Relaxed structures from a DFT study of Mg on Si's site next to Si on C's site in SiC (P63mc); 4H polytype

They can include metastable forms, forms that only their symmetry keeps from distorting, and reference structures, such as a clean host or a free molecule. Many lattices were held, and may come from another functional. Learned potentials proposed many of the starting structures, and made any amorphous part.

A supercell with the defect (47 C, 1 Mg and 48 Si atoms), relaxed in r2SCAN:
96
Lattice="9.2337 5.3311 0 -9.2337 5.3311 0 0 5.3311 10.0772" pbc="T T T"
Si 4.621 2.667 -0.001
Si 6.145 5.283 0.002
Si 1.538 7.999 0
Si 0.014 10.616 0.001
Si -1.541 2.654 1.612
C 1.629 2.665 1.886
C 6.111 5.247 1.896
C -6.15 5.326 1.889
C 3.074 5.327 1.889
C -3.121 5.41 1.892
C 0.045 5.411 1.891
C -4.614 7.994 1.893
C -1.538 8 1.895
C 1.537 7.995 1.894
C 4.528 7.996 1.889
C 0.045 10.579 1.895
Si 0.196 1.663 2.519
Si -4.619 4.443 2.519
Si 1.544 4.443 2.518
Si 4.586 4.406 2.526
Si -1.537 4.661 2.514
Si 5.961 6.992 2.523
Si -6.112 7.097 2.52
Si 3.036 7.096 2.521
Si -3.087 7.151 2.533
Si 0.011 7.151 2.533
Si 1.572 9.738 2.526
Si -1.537 9.763 2.531
C 1.541 4.439 4.41
C -1.538 4.459 4.405
C -6.147 7.099 4.413
C -3.073 7.119 4.437
C -0.002 7.119 4.436
C 3.073 7.099 4.414
C 6.138 7.1 4.405
C -4.625 9.766 4.42
C -1.537 9.772 4.433
C 1.55 9.767 4.42
C 4.619 9.77 4.411
C 0.021 12.432 4.404
Si -3.087 5.334 5.035
Si 0.011 5.334 5.034
Si 3.075 5.329 5.043
Si -7.682 7.997 5.035
Si -4.624 7.995 5.043
Si 1.549 7.995 5.043
Si 4.607 7.997 5.036
Si 7.696 7.995 4.993
Si -3.086 10.66 5.036
Si 0.01 10.661 5.035
Si 3.083 10.66 5.043
Si -1.538 8.001 5.084
C 0.014 5.315 6.915
C -4.642 7.993 6.921
C 1.566 7.993 6.92
C 4.616 7.997 6.914
C 6.143 10.646 6.916
C -6.16 10.664 6.929
C -3.087 10.685 6.913
C 0.01 10.687 6.91
C 3.083 10.664 6.928
C -1.539 13.325 6.895
C 1.541 13.329 6.915
C -1.538 8.002 7.011
Si -1.539 6.128 7.55
Si 1.539 6.221 7.565
Si -6.174 8.892 7.566
Si -3.169 8.94 7.551
Si 0.093 8.942 7.55
Si 3.096 8.892 7.565
Si 6.154 8.867 7.553
Si -4.63 11.566 7.562
Si -1.539 11.555 7.552
Si 1.553 11.567 7.561
Si 4.616 11.551 7.566
Si 0.002 14.199 7.552
Mg -1.536 8.013 9.253
C -1.538 5.998 9.442
C 6.149 8.846 9.446
C 3.119 8.897 9.45
C -3.286 9.008 9.431
C 0.211 9.008 9.423
C -1.537 11.546 9.449
C -4.646 11.585 9.45
C 1.571 11.587 9.45
C 0.007 14.18 9.444
C 1.53 6.225 9.457
C -6.198 8.896 9.454
C 4.628 11.556 9.458
Si 1.585 8.012 10.072
Si -6.16 10.666 10.072
Si -3.113 10.701 10.073
Si 0.039 10.7 10.072
Si 3.086 10.667 10.071
Si -1.537 13.321 10.072
Si 4.571 13.343 10.075

A supercell with the defect (47 C, 1 Mg and 48 Si atoms), relaxed in HSE06:
96
Lattice="9.2337 5.3311 0 -9.2337 5.3311 0 0 5.3311 10.0772" pbc="T T T"
Si 6.144 5.283 0.001
Si 0.014 10.616 0
Si -1.542 2.65 1.623
C 1.63 2.665 1.885
C 6.11 5.245 1.896
C -6.15 5.326 1.889
C 3.074 5.326 1.889
C -3.122 5.411 1.891
C 0.046 5.412 1.891
C -4.614 7.993 1.893
C -1.538 8 1.894
C 1.537 7.994 1.893
C 4.526 7.996 1.889
C 0.046 10.577 1.895
Si 0.205 1.658 2.518
Si -4.619 4.443 2.519
Si 1.544 4.442 2.518
Si 4.584 4.405 2.526
Si -1.538 4.669 2.513
Si 5.952 6.987 2.524
Si -6.11 7.096 2.52
Si 3.035 7.095 2.521
Si -3.087 7.152 2.533
Si 0.011 7.152 2.533
Si 1.573 9.736 2.526
Si -1.538 9.763 2.532
C 1.541 4.439 4.41
C -1.538 4.458 4.402
C -6.147 7.099 4.412
C -3.073 7.119 4.437
C -0.002 7.119 4.437
C 3.073 7.098 4.413
C 6.138 7.099 4.403
C -4.625 9.766 4.421
C -1.537 9.772 4.433
C 1.551 9.766 4.42
C 4.619 9.77 4.411
C 0.021 12.432 4.401
Si -3.086 5.334 5.034
Si 0.011 5.333 5.034
Si 3.074 5.328 5.043
Si -7.682 7.996 5.035
Si -4.624 7.994 5.043
Si 1.549 7.994 5.043
Si 4.607 7.996 5.036
Si 7.696 7.995 4.992
Si -3.086 10.66 5.036
Si 0.01 10.661 5.034
Si 3.084 10.66 5.043
Si -1.538 8.001 5.084
C 0.014 5.315 6.915
C -4.642 7.993 6.921
C 1.565 7.993 6.92
C 4.616 7.997 6.915
C 6.144 10.646 6.916
C -6.159 10.664 6.929
C -3.086 10.685 6.913
C 0.01 10.687 6.91
C 3.083 10.664 6.928
C -1.538 13.325 6.894
C 1.541 13.329 6.915
C -1.538 8.002 7.01
Si -1.539 6.129 7.552
Si 1.539 6.221 7.565
Si -6.174 8.892 7.566
Si -3.169 8.94 7.552
Si 0.093 8.942 7.55
Si 3.096 8.891 7.565
Si 6.154 8.868 7.553
Si -4.63 11.566 7.561
Si -1.539 11.556 7.551
Si 1.552 11.566 7.561
Si 4.616 11.551 7.566
Si 0.002 14.199 7.552
Mg -1.536 8.016 9.252
C -1.538 6.004 9.448
C 6.149 8.847 9.445
C 3.12 8.897 9.45
C -3.284 9.007 9.433
C 0.209 9.008 9.426
C -1.537 11.547 9.448
C -4.646 11.586 9.449
C 1.571 11.588 9.45
C 0.008 14.18 9.444
C 1.531 6.225 9.457
C -6.198 8.897 9.453
C 4.627 11.556 9.458
Si 1.586 8.012 10.07
Si 4.621 7.999 10.076
Si -6.16 10.666 10.07
Si -3.113 10.702 10.071
Si 0.039 10.701 10.07
Si 3.085 10.667 10.07
Si -1.537 13.322 10.071
Si 1.537 13.33 10.076
Si 4.57 13.343 10.074

A supercell with the defect (47 C, 1 Mg and 48 Si atoms), relaxed in PBEsol:
96
Lattice="9.2337 5.3311 0 -9.2337 5.3311 0 0 5.3311 10.0772" pbc="T T T"
Si 6.143 5.283 0.004
Si -4.613 7.998 0.001
Si 1.537 8 0.002
Si 4.569 8.009 0
Si 0.016 10.616 0.003
Si -1.543 2.65 1.591
C 1.629 2.666 1.886
C 6.111 5.244 1.898
C -6.15 5.326 1.889
C 3.074 5.326 1.889
C -3.123 5.409 1.893
C 0.046 5.41 1.892
C -4.615 7.993 1.893
C -1.538 8 1.894
C 1.537 7.994 1.894
C 4.528 7.997 1.89
C 0.044 10.577 1.896
Si 0.196 1.663 2.519
Si -4.618 4.442 2.519
Si 1.543 4.442 2.517
Si 4.583 4.405 2.528
Si -1.537 4.659 2.514
Si 5.96 6.991 2.526
Si -6.112 7.095 2.521
Si 3.036 7.094 2.522
Si -3.086 7.152 2.535
Si 0.01 7.152 2.535
Si 1.574 9.737 2.527
Si -1.538 9.764 2.532
C 1.541 4.439 4.409
C -1.538 4.457 4.404
C -6.148 7.099 4.412
C -3.072 7.119 4.438
C -0.003 7.119 4.437
C 3.074 7.098 4.413
C 6.139 7.101 4.405
C -4.625 9.766 4.421
C -1.537 9.772 4.433
C 1.55 9.767 4.42
C 4.618 9.77 4.411
C 0.02 12.434 4.403
Si -3.086 5.334 5.034
Si 0.011 5.333 5.033
Si 3.075 5.329 5.044
Si -7.682 7.997 5.035
Si -4.625 7.994 5.043
Si 1.549 7.994 5.042
Si 4.607 7.996 5.036
Si 7.696 7.995 4.992
Si -3.085 10.661 5.035
Si 0.01 10.662 5.033
Si 3.083 10.66 5.044
Si -1.538 8.002 5.085
C 0.015 5.315 6.915
C -4.643 7.991 6.921
C 1.567 7.991 6.919
C 4.616 7.998 6.915
C 6.142 10.646 6.916
C -6.159 10.664 6.93
C -3.086 10.687 6.912
C 0.009 10.69 6.908
C 3.082 10.664 6.929
C -1.539 13.326 6.895
C 1.541 13.33 6.915
C -1.538 8.003 7.008
Si -1.539 6.13 7.547
Si -3.17 8.94 7.547
Si 0.094 8.944 7.545
Si 1.539 6.22 7.566
Si -6.174 8.892 7.567
Si 3.096 8.892 7.566
Si 6.154 8.868 7.554
Si -4.63 11.566 7.563
Si -1.539 11.557 7.552
Si 1.552 11.567 7.562
Si 4.616 11.551 7.567
Si 0.001 14.199 7.553
Mg -1.534 8.018 9.246
C -1.538 6.002 9.445
C 6.15 8.847 9.446
C -3.288 9.008 9.43
C 0.215 9.011 9.42
C -1.537 11.546 9.45
C 0.007 14.181 9.444
C 1.531 6.224 9.459
C -6.197 8.897 9.455
C 3.119 8.897 9.45
C -4.646 11.586 9.45
C 1.571 11.588 9.451
C 4.627 11.555 9.46
Si 1.586 8.009 10.072
Si -6.159 10.666 10.072
Si -3.111 10.703 10.074
Si 0.038 10.702 10.073
Si 3.085 10.666 10.071
Si -1.537 13.322 10.073

A supercell with the defect (47 C, 1 Mg and 48 Si atoms), relaxed in RPBE:
96
Lattice="9.2337 5.3311 0 -9.2337 5.3311 0 0 5.3311 10.0772" pbc="T T T"
Si 6.143 5.283 0.004
Si -4.613 7.998 0.001
Si 1.537 7.999 0.001
Si 4.569 8.009 0
Si 0.016 10.616 0.003
Si -1.541 2.652 1.594
C 1.629 2.667 1.886
C 6.112 5.245 1.897
C -6.15 5.326 1.889
C 3.075 5.326 1.888
C -3.122 5.409 1.893
C 0.047 5.41 1.892
C -4.614 7.993 1.894
C -1.538 8 1.894
C 1.537 7.994 1.894
C 4.528 7.997 1.89
C 0.044 10.577 1.896
Si 0.194 1.664 2.519
Si -4.618 4.442 2.519
Si 1.543 4.442 2.518
Si 4.584 4.406 2.528
Si -1.537 4.657 2.514
Si 5.963 6.993 2.524
Si -6.112 7.095 2.521
Si 3.036 7.094 2.523
Si -3.086 7.151 2.535
Si 0.01 7.152 2.535
Si 1.573 9.738 2.527
Si -1.537 9.764 2.532
C 1.541 4.439 4.409
C -1.537 4.457 4.404
C -6.148 7.099 4.413
C -3.072 7.119 4.438
C -0.003 7.119 4.437
C 3.074 7.098 4.414
C 6.14 7.101 4.404
C -4.625 9.767 4.421
C -1.537 9.772 4.433
C 1.55 9.767 4.42
C 4.619 9.77 4.41
C 0.019 12.434 4.402
Si -3.086 5.334 5.033
Si 0.011 5.333 5.032
Si 3.074 5.328 5.044
Si -7.682 7.997 5.035
Si -4.625 7.994 5.043
Si 1.549 7.994 5.042
Si 4.607 7.996 5.035
Si 7.696 7.995 4.991
Si -3.085 10.661 5.035
Si 0.01 10.662 5.033
Si 3.084 10.66 5.043
Si -1.538 8.002 5.085
C 0.015 5.315 6.914
C -4.643 7.991 6.921
C 1.566 7.991 6.919
C 4.616 7.997 6.915
C 6.142 10.646 6.915
C -6.159 10.663 6.93
C -3.086 10.687 6.912
C 0.009 10.689 6.909
C 3.082 10.664 6.929
C -1.539 13.325 6.894
C 1.54 13.329 6.915
C -1.538 8.003 7.008
Si -1.539 6.129 7.547
Si -3.17 8.94 7.548
Si 0.093 8.943 7.546
Si 1.539 6.22 7.566
Si -6.174 8.892 7.567
Si 3.096 8.891 7.566
Si 6.154 8.868 7.553
Si -4.63 11.566 7.562
Si -1.539 11.557 7.552
Si 1.552 11.566 7.562
Si 4.616 11.551 7.567
Si 0.001 14.199 7.553
Mg -1.536 8.016 9.252
C -1.538 6 9.444
C 6.149 8.846 9.445
C 3.119 8.897 9.45
C -3.288 9.009 9.431
C 0.213 9.01 9.423
C -1.537 11.546 9.45
C 0.007 14.18 9.443
C 1.53 6.224 9.458
C -6.198 8.896 9.454
C -4.646 11.585 9.45
C 1.571 11.587 9.45
C 4.628 11.555 9.459
Si 1.586 8.009 10.073
Si -6.159 10.666 10.072
Si -3.111 10.702 10.075
Si 0.038 10.702 10.073
Si 3.085 10.666 10.071
Si -1.537 13.321 10.072

A supercell with the defect (79 C, 1 Mg and 80 Si atoms), relaxed in r2SCAN:
160
Lattice="-6.1558 10.6622 0 7.6948 -2.6655 -10.0772 -12.3116 -5.3311 0" pbc="T T T"
Si -4.644 -2.66 -10.076
Si 1.528 -2.664 -8.446
C -6.153 -5.326 -8.19
C -3.089 -5.338 -8.189
C -4.655 -2.66 -8.185
C -1.641 -2.666 -8.189
C 4.716 -2.66 -8.191
C -7.688 -2.629 -8.186
C -9.232 -0.007 -8.185
C -6.154 0.01 -8.186
C -3.087 0.002 -8.186
C -0.046 0.074 -8.188
C 3.129 0.084 -8.19
C -7.7 2.631 -8.186
C -10.737 2.662 -8.189
C -4.616 2.662 -8.186
C -1.539 2.667 -8.189
C 1.537 2.674 -8.189
C -6.205 5.246 -8.192
C -3.035 5.259 -8.191
C 0.011 5.33 -8.189
Si -4.62 -6.225 -7.56
Si -0.208 -3.672 -7.553
Si -3.139 -3.558 -7.558
Si -6.174 -3.548 -7.558
Si -4.627 -0.884 -7.552
Si -1.551 -0.885 -7.558
Si 4.627 -0.88 -7.557
Si 1.542 -0.659 -7.554
Si -9.225 1.762 -7.554
Si -6.152 1.774 -7.551
Si -3.077 1.779 -7.56
Si -0.019 1.812 -7.553
Si 3.098 1.828 -7.557
Si -7.725 4.394 -7.559
Si -4.618 4.435 -7.559
Si -1.517 4.413 -7.555
Si 1.543 4.442 -7.56
Si -2.88 7.001 -7.561
Si 0.056 7.107 -7.556
Si -7.685 -0.871 -7.548
C -7.695 -6.218 -5.664
C -6.164 -3.554 -5.662
C -3.091 -3.558 -5.666
C -9.236 -3.543 -5.665
C -10.775 -0.889 -5.665
C -1.536 -0.89 -5.666
C 1.54 -0.867 -5.668
C -12.301 1.775 -5.661
C -9.233 1.773 -5.659
C -3.075 1.78 -5.663
C -0.002 1.786 -5.658
C -10.777 4.44 -5.663
C -7.705 4.435 -5.667
C -4.618 4.449 -5.668
C -1.534 4.44 -5.661
C -6.178 7.096 -5.667
C -3.06 7.102 -5.671
C -7.69 -0.881 -5.643
C -4.621 -0.885 -5.647
C -6.154 1.776 -5.646
Si -4.618 7.996 -5.085
Si -9.226 -5.322 -5.04
Si -6.156 -5.33 -5.038
Si -10.774 -2.661 -5.035
Si -7.7 -2.666 -5.04
Si -4.62 -2.67 -5.042
Si -1.554 -2.665 -5.039
Si -12.31 0 -5.037
Si -9.241 -0.001 -5.04
Si -6.153 0.004 -4.999
Si -3.07 0.001 -5.046
Si -0.004 0.009 -5.038
Si -13.837 2.67 -5.039
Si -10.769 2.665 -5.033
Si -7.698 2.667 -5.04
Si -4.612 2.675 -5.046
Si -1.538 2.668 -5.031
Si -9.239 5.328 -5.041
Si -6.163 5.319 -5.039
Si -3.074 5.326 -5.041
C -9.235 -5.338 -3.156
C -7.712 -2.685 -3.16
C -4.602 -2.682 -3.162
C -12.32 -0.001 -3.152
C -9.259 -0.006 -3.157
C -3.048 -0.004 -3.164
C 0.01 -0.001 -3.154
C -13.848 2.667 -3.154
C -7.701 2.683 -3.158
C -4.606 2.693 -3.165
C -12.311 5.329 -3.15
C -9.232 5.33 -3.156
C -6.159 5.328 -3.152
C -3.077 5.34 -3.157
C -7.695 7.995 -3.154
C -4.619 7.993 -3.182
C -10.774 -2.667 -3.148
C -6.152 0.001 -3.068
C -10.773 2.666 -3.146
C -1.537 2.667 -3.145
Si -7.701 -4.462 -2.514
Si -10.765 -4.445 -2.519
Si -6.157 -1.878 -2.527
Si -12.31 -1.775 -2.514
Si -9.238 -1.781 -2.513
Si -3.074 -1.778 -2.517
Si -13.853 0.894 -2.521
Si -10.793 0.889 -2.511
Si -7.778 0.933 -2.525
Si -4.522 0.943 -2.531
Si -1.515 0.89 -2.513
Si -15.394 3.546 -2.53
Si -12.311 3.555 -2.516
Si -9.241 3.564 -2.511
Si -6.154 3.556 -2.515
Si -3.065 3.573 -2.512
Si -10.765 6.206 -2.514
Si -7.696 6.218 -2.52
Si -4.619 6.221 -2.529
Si -6.15 8.882 -2.529
Mg -6.14 0.001 -0.813
C -6.159 -2.014 -0.651
C -4.397 1.014 -0.655
C -10.753 -4.446 -0.626
C -12.307 -1.772 -0.622
C -9.233 -1.779 -0.621
C -13.858 0.906 -0.629
C -10.823 0.889 -0.623
C -1.48 0.89 -0.625
C -7.894 0.996 -0.64
C -15.399 3.536 -0.633
C -12.315 3.555 -0.624
C -9.251 3.581 -0.624
C -6.153 3.55 -0.622
C -3.049 3.604 -0.623
C -13.871 6.173 -0.624
C -10.754 6.19 -0.626
C -7.693 6.22 -0.626
C -4.622 6.22 -0.631
C -9.23 8.887 -0.623
C -6.148 8.883 -0.63
Si -13.842 -2.66 -0.004
Si -10.771 -2.668 -0.002
Si -7.71 -2.717 -0.003
Si -15.384 0.029 0
Si -9.286 0.008 0
Si -3.021 0.014 -0.004
Si -13.852 2.671 -0.002
Si -10.78 2.667 -0.002
Si -7.725 2.695 0.001
Si -4.576 2.705 -0.002
Si -18.436 5.329 -0.002
Si -15.393 5.303 -0.001
Si -12.31 5.326 -0.003
Si -9.233 5.331 0
Si -6.157 5.331 -0.004
Si -10.76 7.955 -0.003
Si -7.69 7.997 -0.004
Si -4.619 7.988 -0.002
